Relaxed structures: Fdd2 Ag2O3(010) on P63/mmc MoSe2(0001)

4 cells of Ag2O3(010) on 8 of MoSe2(0001), with [101] along [1-100]; the film is strained by +4.7% and −4.4% in the plane and −0.3% along its normal. The learned potential PET-MAD placed the film on the substrate, for up to three pairs of terminations. DFT then relaxed up to 6 Å on each side of the interface, with the rest of the substrate held and the rest of the film rigid, and the same atoms of each slab alone.

The interface (56 Ag, 32 Mo, 84 O and 64 Se atoms), relaxed in r2SCAN+rVV10:
236
Lattice="0 5.733 0 -13.2399 0 0 0 0 60.48" pbc="T T F"
Se -11.58 0.955 6.877
Se -8.27 0.955 6.877
Se -4.96 0.955 6.877
Se -1.65 0.955 6.877
Se -13.235 3.822 6.877
Se -9.925 3.822 6.877
Se -6.615 3.822 6.877
Se -3.305 3.822 6.877
Mo -13.237 1.91 8.532
Mo -9.927 1.91 8.532
Mo -6.617 1.91 8.532
Mo -3.307 1.91 8.532
Mo -11.582 4.777 8.532
Mo -8.272 4.777 8.532
Mo -4.962 4.777 8.532
Mo -1.652 4.777 8.532
Se -11.582 0.954 10.181
Se -8.272 0.954 10.181
Se -4.962 0.954 10.181
Se -1.653 0.954 10.181
Se -13.237 3.821 10.181
Se -9.928 3.821 10.181
Se -6.617 3.821 10.181
Se -3.307 3.821 10.181
Se -9.93 1.911 13.465
Se -6.62 1.911 13.465
Se -3.31 1.911 13.465
Se 0 1.911 13.465
Se -11.585 4.777 13.465
Se -8.275 4.777 13.465
Se -4.965 4.777 13.465
Se -1.655 4.777 13.465
Mo -11.585 0.956 15.125
Mo -8.275 0.956 15.125
Mo -4.965 0.956 15.125
Mo -1.655 0.956 15.125
Mo -9.93 3.822 15.125
Mo -6.62 3.822 15.125
Mo -3.31 3.822 15.125
Mo 0 3.822 15.125
Se -9.93 1.911 16.784
Se -6.62 1.911 16.784
Se -3.31 1.911 16.784
Se 0 1.911 16.784
Se -11.585 4.777 16.784
Se -8.275 4.777 16.784
Se -4.965 4.777 16.784
Se -1.655 4.777 16.784
Se -11.585 0.956 20.028
Se -8.275 0.956 20.028
Se -4.965 0.956 20.028
Se -1.655 0.956 20.028
Se -9.93 3.822 20.028
Se -6.62 3.822 20.028
Se -3.31 3.822 20.028
Se 0 3.822 20.028
Mo -9.93 1.911 21.688
Mo -6.62 1.911 21.688
Mo -3.31 1.911 21.688
Mo 0 1.911 21.688
Mo -11.585 4.777 21.688
Mo -8.275 4.777 21.688
Mo -4.965 4.777 21.688
Mo -1.655 4.777 21.688
Se -11.585 0.956 23.347
Se -8.275 0.956 23.347
Se -4.965 0.956 23.347
Se -1.655 0.956 23.347
Se -9.93 3.822 23.347
Se -6.62 3.822 23.347
Se -3.31 3.822 23.347
Se 0 3.822 23.347
Se -13.216 1.885 26.617
Se -9.93 1.875 26.612
Se -3.267 1.889 26.583
Se -11.554 4.749 26.619
Se -8.271 4.736 26.579
Se -4.936 4.759 26.577
Se -1.622 4.764 26.615
Se -6.595 1.88 26.658
Mo -3.305 3.787 28.238
Mo -11.575 0.921 28.282
Mo -8.299 0.876 28.26
Mo -4.875 0.907 28.263
Mo -1.642 0.958 28.276
Mo -13.202 3.792 28.27
Mo -9.892 3.786 28.274
Mo -6.602 3.858 28.254
Se -6.592 1.881 29.789
Se -9.912 1.854 29.923
Se -3.281 1.908 29.947
Se -11.555 4.744 29.936
Se -8.256 4.731 29.946
Se -1.646 4.748 29.875
Se -4.934 4.754 29.931
Se -13.223 1.893 29.951
O -6.639 1.828 31.474
O -3.175 0.406 32.179
O -9.988 3.468 32.263
O -0.188 4.778 32.311
Ag -2.459 4.37 32.641
Ag -9.165 1.709 32.69
Ag -12.515 3.03 32.68
Ag -6.164 5.378 32.719
O -11.611 1.269 32.865
O -1.584 2.586 32.853
O -8.324 5.647 32.864
O -4.563 3.967 32.953
Ag -3.109 1.63 33.728
Ag -13.119 0.331 33.798
Ag -9.816 4.679 33.776
Ag -5.986 2.844 33.885
O -4.936 0.906 34.223
O -7.958 2.315 34.255
O -11.527 3.88 34.397
O -1.584 5.347 34.486
O -9.793 0.277 35.303
O -13.086 1.691 35.31
O -3.146 3.048 35.262
O -6.489 4.547 35.274
Ag -8.002 1.054 35.816
Ag -11.331 2.521 35.846
Ag -4.769 5.405 35.835
Ag -1.411 3.946 35.857
O -6.412 2.014 36.444
O -3.161 0.577 36.472
O -9.725 3.456 36.457
O -13.064 4.876 36.523
Ag -0.567 0.883 37.027
Ag -3.871 2.314 37.008
Ag -7.186 3.746 36.998
Ag -10.491 5.182 37.018
O -11.26 1.316 37.452
O -1.33 2.749 37.452
O -4.64 4.182 37.452
O -7.95 5.615 37.452
O -4.64 1.315 38.623
O -7.95 2.748 38.623
O -11.26 4.181 38.623
O -1.33 5.615 38.623
Ag -7.129 0.875 39.033
Ag -10.439 2.309 39.033
Ag -0.509 3.742 39.033
Ag -3.819 5.175 39.033
O -9.673 0.578 39.611
O -12.983 2.012 39.611
O -3.053 3.445 39.611
O -6.363 4.878 39.611
Ag -1.348 1.079 40.258
Ag -4.658 2.512 40.258
Ag -7.968 3.946 40.258
Ag -11.278 5.379 40.258
O -3.161 0.28 40.741
O -6.471 1.713 40.741
O -9.781 3.146 40.741
O -13.091 4.579 40.741
O -11.439 0.998 41.761
O -1.509 2.431 41.761
O -4.819 3.864 41.761
O -8.129 5.297 41.761
Ag -6.317 0.365 42.249
Ag -9.627 1.798 42.249
Ag -12.937 3.232 42.249
Ag -3.007 4.665 42.249
O -4.708 1.294 42.896
O -8.018 2.728 42.896
O -11.328 4.161 42.896
O -1.398 5.594 42.896
Ag -12.101 0.159 43.468
Ag -2.171 1.592 43.468
Ag -5.481 3.025 43.468
Ag -8.791 4.458 43.468
O -9.605 0.599 43.88
O -12.915 2.032 43.88
O -2.985 3.466 43.88
O -6.295 4.899 43.88
O -2.985 0.598 45.051
O -6.295 2.031 45.051
O -9.605 3.465 45.051
O -12.915 4.898 45.051
Ag -5.474 0.159 45.461
Ag -8.784 1.592 45.461
Ag -12.094 3.025 45.461
Ag -2.164 4.458 45.461
O -11.328 1.295 46.039
O -1.398 2.728 46.039
O -4.708 4.162 46.039
O -8.018 5.595 46.039
Ag -12.933 0.362 46.686
Ag -3.003 1.796 46.686
Ag -6.313 3.229 46.686
Ag -9.623 4.662 46.686
O -4.816 0.996 47.169
O -8.126 2.429 47.169
O -11.436 3.863 47.169
O -1.506 5.296 47.169
O -9.784 0.281 48.189
O -13.094 1.714 48.189
O -3.164 3.147 48.189
O -6.474 4.581 48.189
Ag -7.989 1.083 48.691
Ag -11.299 2.517 48.691
Ag -1.369 3.95 48.691
Ag -4.679 5.383 48.691
O -3.094 0.61 49.327
O -6.404 2.043 49.327
O -9.714 3.476 49.327
O -13.024 4.909 49.327
Ag -0.556 0.902 49.899
Ag -3.866 2.335 49.899
Ag -7.176 3.768 49.899
Ag -10.486 5.202 49.899
O -11.25 1.344 50.349
O -1.32 2.777 50.349
O -4.63 4.21 50.349
O -7.94 5.644 50.349
O -4.708 1.365 51.449
O -8.018 2.798 51.449
O -11.328 4.231 51.449
O -1.398 5.665 51.449
Ag -7.205 0.969 51.975
Ag -10.515 2.403 51.975
Ag -0.585 3.836 51.975
Ag -3.895 5.269 51.975
O -9.74 0.671 52.699
O -13.05 2.105 52.699
O -3.12 3.538 52.699
O -6.43 4.971 52.699
Ag -1.52 1.225 53.096
Ag -4.83 2.659 53.096
Ag -8.139 4.092 53.096
Ag -11.45 5.525 53.096
O -3.294 0.534 53.57
O -6.604 1.967 53.57
O -9.914 3.4 53.57
O -13.224 4.833 53.57

The strained slab of Fdd2 Ag2O3(010) alone (56 Ag and 84 O atoms), relaxed in r2SCAN+rVV10:
140
Lattice="0 5.733 0 -13.2399 0 0 0 0 34.56" pbc="T T F"
O -6.816 1.954 6.618
O -9.806 3.352 6.609
O -12.949 4.754 6.594
O -3.761 0.602 6.705
Ag -5.962 0.184 6.953
Ag -9.068 1.574 6.986
Ag -12.209 3.023 7.027
O -5.09 4.132 7.081
O -11.374 1.24 7.249
O -8.18 5.54 7.19
O -2.002 2.849 7.33
Ag -2.899 4.59 7.252
Ag -12.955 0.269 8.102
Ag -3.429 1.836 8.21
Ag -6.513 3.177 8.157
Ag -9.658 4.566 8.16
O -1.514 5.272 8.666
O -11.411 3.833 8.797
O -5.063 1.026 8.935
O -8.192 2.442 8.876
O -9.733 0.194 9.689
O -13.057 1.631 9.652
O -3.221 3.142 9.741
O -6.483 4.513 9.704
Ag -1.404 3.915 10.204
Ag -8.004 1.061 10.278
Ag -11.313 2.47 10.254
Ag -4.753 5.379 10.291
O -13.052 4.854 10.844
O -3.141 0.57 10.899
O -9.741 3.412 10.928
O -6.442 1.996 10.97
Ag -0.569 0.849 11.395
Ag -7.188 3.727 11.445
Ag -10.483 5.151 11.428
Ag -3.88 2.302 11.452
O -11.254 1.29 11.871
O -1.324 2.724 11.871
O -4.635 4.157 11.871
O -7.944 5.59 11.871
O -4.634 1.29 13.042
O -7.944 2.723 13.042
O -11.254 4.156 13.042
O -1.324 5.589 13.042
Ag -7.124 0.85 13.452
Ag -10.434 2.283 13.452
Ag -0.504 3.717 13.452
Ag -3.814 5.15 13.452
O -9.668 0.553 14.03
O -12.978 1.986 14.03
O -3.048 3.42 14.03
O -6.358 4.853 14.03
Ag -1.342 1.054 14.677
Ag -4.652 2.487 14.677
Ag -7.962 3.92 14.677
Ag -11.272 5.354 14.677
O -3.155 0.254 15.16
O -6.465 1.687 15.16
O -9.775 3.121 15.16
O -13.085 4.554 15.16
O -11.433 0.972 16.18
O -1.503 2.405 16.18
O -4.813 3.839 16.18
O -8.123 5.272 16.18
Ag -6.311 0.34 16.668
Ag -9.621 1.773 16.668
Ag -12.931 3.206 16.668
Ag -3.001 4.639 16.668
O -4.702 1.269 17.315
O -8.012 2.702 17.315
O -11.322 4.136 17.315
O -1.392 5.569 17.315
Ag -12.095 0.133 17.887
Ag -2.165 1.567 17.887
Ag -5.475 3 17.887
Ag -8.785 4.433 17.887
O -9.599 0.574 18.299
O -12.909 2.007 18.299
O -2.979 3.44 18.299
O -6.289 4.873 18.299
O -2.979 0.573 19.47
O -6.289 2.006 19.47
O -9.599 3.439 19.47
O -12.909 4.873 19.47
Ag -5.469 0.134 19.88
Ag -8.779 1.567 19.88
Ag -12.089 3 19.88
Ag -2.159 4.433 19.88
O -11.323 1.27 20.458
O -1.393 2.703 20.458
O -4.703 4.136 20.458
O -8.013 5.569 20.458
Ag -12.927 0.337 21.105
Ag -2.997 1.77 21.105
Ag -6.307 3.204 21.105
Ag -9.617 4.637 21.105
O -4.81 0.971 21.588
O -8.12 2.404 21.588
O -11.43 3.837 21.588
O -1.5 5.271 21.588
O -9.778 0.256 22.608
O -13.088 1.689 22.608
O -3.158 3.122 22.608
O -6.468 4.555 22.608
Ag -7.983 1.058 23.11
Ag -11.293 2.491 23.11
Ag -1.363 3.925 23.11
Ag -4.673 5.358 23.11
O -3.088 0.584 23.746
O -6.399 2.018 23.746
O -9.708 3.451 23.746
O -13.018 4.884 23.746
Ag -0.55 0.877 24.318
Ag -3.86 2.31 24.318
Ag -7.17 3.743 24.318
Ag -10.48 5.176 24.318
O -11.244 1.318 24.768
O -1.314 2.752 24.768
O -4.624 4.185 24.768
O -7.934 5.618 24.768
O -4.702 1.339 25.868
O -8.012 2.773 25.868
O -11.322 4.206 25.868
O -1.392 5.639 25.868
Ag -7.199 0.944 26.394
Ag -10.509 2.377 26.394
Ag -0.58 3.811 26.394
Ag -3.889 5.244 26.394
O -9.734 0.646 27.118
O -13.044 2.079 27.118
O -3.115 3.513 27.118
O -6.425 4.946 27.118
Ag -1.514 1.2 27.515
Ag -4.824 2.633 27.515
Ag -8.134 4.067 27.515
Ag -11.444 5.5 27.515
O -3.288 0.508 27.989
O -6.598 1.942 27.989
O -9.908 3.375 27.989
O -13.218 4.808 27.989
